Relaxed structures: P63/mmc Mg(0001) on P63/mmc Pt2B(10-10)

14 cells of Mg(0001) on 4 of Pt2B(10-10), with [01-10] along [1-21-3]; the film is strained by +3.4% and −2.5% in the plane and −0.2% along its normal. The learned potential PET-MAD placed the film on the substrate, for up to three pairs of terminations. DFT then relaxed up to 6 Å on each side of the interface, with the rest of the substrate held and the rest of the film rigid, and the same atoms of each slab alone.

The interface (B40Mg70Pt80), relaxed in r2SCAN+rVV10:
190
Lattice="2.9233 10.3259 0 -11.6931 0 0 0 0 38.4" pbc="T T F"
B -10.228 2.556 7.55
B -7.305 2.556 7.55
B -4.382 2.556 7.55
B -1.458 2.556 7.55
Pt -8.765 1.164 7.881
Pt -5.842 1.164 7.881
Pt -2.919 1.164 7.881
Pt 0.005 1.164 7.881
Pt -8.768 3.948 7.883
Pt -5.844 3.948 7.883
Pt -2.921 3.948 7.883
Pt 0.002 3.948 7.883
B -8.772 7.716 7.957
B -5.848 7.716 7.957
B -2.925 7.716 7.957
B -0.002 7.716 7.957
Pt -7.309 6.334 8.389
Pt -4.386 6.334 8.389
Pt -1.462 6.334 8.389
Pt 1.461 6.334 8.389
Pt -7.313 9.106 8.38
Pt -4.39 9.106 8.38
Pt -1.467 9.106 8.38
Pt 1.456 9.106 8.38
B -7.312 7.74 10.155
B -4.389 7.74 10.155
B -1.466 7.74 10.155
B 1.458 7.74 10.155
Pt -10.228 1.154 10.314
Pt -7.305 1.154 10.314
Pt -4.382 1.154 10.314
Pt -1.458 1.154 10.314
Pt -10.231 4.005 10.314
Pt -7.307 4.005 10.314
Pt -4.384 4.005 10.314
Pt -1.461 4.005 10.314
B -8.767 2.578 10.984
B -5.843 2.578 10.984
B -2.92 2.578 10.984
B 0.003 2.578 10.984
Pt -8.771 6.382 11.045
Pt -5.848 6.382 11.045
Pt -2.925 6.382 11.045
Pt -0.002 6.382 11.045
Pt -8.775 9.107 11.042
Pt -5.852 9.107 11.042
Pt -2.928 9.107 11.042
Pt -0.005 9.107 11.042
Pt -8.77 1.195 12.747
Pt -5.846 1.195 12.747
Pt -2.923 1.195 12.747
Pt 0 1.195 12.747
Pt -8.77 3.968 12.747
Pt -5.846 3.968 12.747
Pt -2.923 3.968 12.747
Pt 0 3.968 12.747
B -8.77 7.744 12.747
B -5.846 7.744 12.747
B -2.923 7.744 12.747
B 0 7.744 12.747
B -10.231 2.581 13.591
B -7.308 2.581 13.591
B -4.385 2.581 13.591
B -1.462 2.581 13.591
Pt -7.308 6.358 13.591
Pt -4.385 6.358 13.591
Pt -1.462 6.358 13.591
Pt 1.462 6.358 13.591
Pt -7.308 9.131 13.591
Pt -4.385 9.131 13.591
Pt -1.462 9.131 13.591
Pt 1.462 9.131 13.591
Pt -10.249 1.186 15.259
Pt -7.292 1.212 15.275
Pt -4.407 1.22 15.308
Pt -1.497 1.203 15.302
Pt -10.224 3.925 15.317
Pt -7.344 3.935 15.338
Pt -1.46 3.945 15.285
Pt -4.416 3.956 15.288
B -7.279 7.727 15.281
B 1.487 7.727 15.27
B -4.392 7.75 15.279
B -1.457 7.757 15.268
Pt 0.004 6.344 16.047
Pt -8.735 6.331 16.077
Pt -5.812 6.343 16.118
Pt -2.907 6.361 16.068
Pt -8.76 9.1 16.092
Pt -5.856 9.092 16.15
Pt -2.919 9.133 16.091
Pt 0.026 9.124 16.073
B -8.713 2.54 16.173
B -0.013 2.538 16.159
B -5.942 2.595 16.193
B -2.952 2.597 16.156
B -10.248 2.403 17.227
B -4.432 2.645 17.233
B -1.501 2.498 17.25
B -8.763 7.663 17.822
B -2.866 7.738 17.807
B 0.021 7.698 17.767
Pt -8.666 1.067 17.917
B -5.83 7.73 17.931
Pt -0.053 1.092 18.131
Pt -5.785 1.175 18.092
Pt -0.055 3.898 18.058
Pt -6 3.973 18.088
Pt -2.951 3.959 18.105
Pt -2.975 1.163 18.152
Pt -8.939 3.864 18.163
B -7.349 2.506 18.498
Pt 1.47 6.279 18.529
Pt -7.222 6.287 18.605
Pt -4.222 6.332 18.598
Pt -1.382 6.295 18.579
Pt -7.445 9.096 18.644
Pt -4.37 9.132 18.598
Pt -1.412 9.097 18.567
Pt 1.424 9.07 18.622
Mg -9.962 1.889 20.014
Mg -1.45 2.509 19.958
Mg -4.573 2.917 20.023
Mg 0.024 7.616 20.447
Mg -6.854 0.747 20.468
Mg -7.715 4.11 20.482
Mg 0.792 4.702 20.483
Mg -8.657 7.229 20.501
Mg -2.986 8.032 20.495
Mg -3.546 0.188 20.599
Mg -2.546 5.162 20.586
Mg -5.56 5.979 20.718
Mg -6.024 8.989 20.726
Mg 2.593 10.154 20.657
Mg -8.303 2.066 22.925
Mg 0.254 2.754 22.854
Mg -5.141 1.323 23.04
Mg -2.886 3.459 22.99
Mg -5.989 4.218 23.105
Mg -9.153 5.042 23.095
Mg -0.606 5.736 23.085
Mg 1.717 8.012 23.119
Mg -1.384 8.708 23.114
Mg -1.982 0.598 23.16
Mg -3.709 6.464 23.155
Mg -6.853 7.209 23.166
Mg -4.448 9.436 23.175
Mg -7.576 10.178 23.188
Mg -3.76 0.123 25.666
Mg -6.892 0.861 25.666
Mg -10.024 1.598 25.666
Mg -1.463 2.336 25.666
Mg -4.595 3.073 25.666
Mg -7.727 3.811 25.666
Mg 0.834 4.548 25.666
Mg -2.298 5.286 25.666
Mg -5.43 6.024 25.666
Mg -8.562 6.761 25.666
Mg -0.001 7.499 25.666
Mg -3.133 8.236 25.666
Mg -6.265 8.974 25.666
Mg 2.296 9.711 25.666
Mg -2.008 0.581 28.254
Mg -5.14 1.318 28.254
Mg -8.272 2.056 28.254
Mg 0.289 2.794 28.254
Mg -2.843 3.531 28.254
Mg -5.975 4.269 28.254
Mg -9.107 5.006 28.254
Mg -0.546 5.744 28.254
Mg -3.679 6.481 28.254
Mg -6.81 7.219 28.254
Mg 1.75 7.957 28.254
Mg -1.382 8.694 28.254
Mg -4.514 9.432 28.254
Mg -7.646 10.169 28.254
Mg -3.758 0.125 30.862
Mg -6.891 0.862 30.862
Mg -10.023 1.6 30.862
Mg -1.462 2.337 30.862
Mg -4.594 3.075 30.862
Mg -7.726 3.812 30.862
Mg 0.835 4.55 30.862
Mg -2.297 5.288 30.862
Mg -5.429 6.025 30.862
Mg -8.561 6.763 30.862
Mg 0 7.5 30.862
Mg -3.132 8.238 30.862
Mg -6.264 8.976 30.862
Mg 2.297 9.713 30.862

The strained slab of P63/mmc Mg(0001) alone (Mg70), relaxed in r2SCAN+rVV10:
70
Lattice="2.9233 10.3259 0 -11.6931 0 0 0 0 24" pbc="T T F"
Mg -3.82 0.004 6.806
Mg -6.953 0.742 6.808
Mg -10.083 1.478 6.807
Mg -1.523 2.217 6.809
Mg -4.654 2.954 6.811
Mg -7.785 3.693 6.81
Mg 0.774 4.428 6.809
Mg -2.36 5.167 6.806
Mg -5.495 5.901 6.805
Mg -8.626 6.645 6.81
Mg -0.061 7.381 6.808
Mg -3.197 8.115 6.807
Mg -6.327 8.853 6.805
Mg 2.235 9.592 6.806
Mg -2.083 0.451 9.415
Mg -5.213 1.187 9.416
Mg -8.345 1.926 9.415
Mg 0.217 2.663 9.415
Mg -2.915 3.401 9.417
Mg -6.049 4.138 9.418
Mg -9.18 4.878 9.415
Mg -0.619 5.614 9.414
Mg -3.752 6.351 9.413
Mg -6.883 7.09 9.415
Mg 1.677 7.827 9.416
Mg -1.456 8.564 9.416
Mg -4.587 9.302 9.415
Mg -7.718 10.04 9.415
Mg -3.82 0 11.999
Mg -6.952 0.737 11.999
Mg -10.084 1.475 11.999
Mg -1.523 2.212 11.999
Mg -4.655 2.95 11.999
Mg -7.787 3.687 11.999
Mg 0.774 4.425 11.999
Mg -2.358 5.162 11.999
Mg -5.49 5.9 11.999
Mg -8.622 6.638 11.999
Mg -0.061 7.375 11.999
Mg -3.193 8.113 11.999
Mg -6.325 8.85 11.999
Mg 2.236 9.588 11.999
Mg -2.068 0.457 14.587
Mg -5.2 1.195 14.587
Mg -8.332 1.933 14.587
Mg 0.229 2.67 14.587
Mg -2.903 3.408 14.587
Mg -6.035 4.145 14.587
Mg -9.168 4.883 14.587
Mg -0.607 5.62 14.587
Mg -3.739 6.358 14.587
Mg -6.871 7.095 14.587
Mg 1.69 7.833 14.587
Mg -1.442 8.571 14.587
Mg -4.574 9.308 14.587
Mg -7.706 10.046 14.587
Mg -3.819 0.001 17.195
Mg -6.951 0.739 17.195
Mg -10.083 1.476 17.195
Mg -1.522 2.214 17.195
Mg -4.654 2.951 17.195
Mg -7.786 3.689 17.195
Mg 0.775 4.426 17.195
Mg -2.357 5.164 17.195
Mg -5.489 5.902 17.195
Mg -8.621 6.639 17.195
Mg -0.06 7.377 17.195
Mg -3.192 8.114 17.195
Mg -6.324 8.852 17.195
Mg 2.237 9.589 17.195
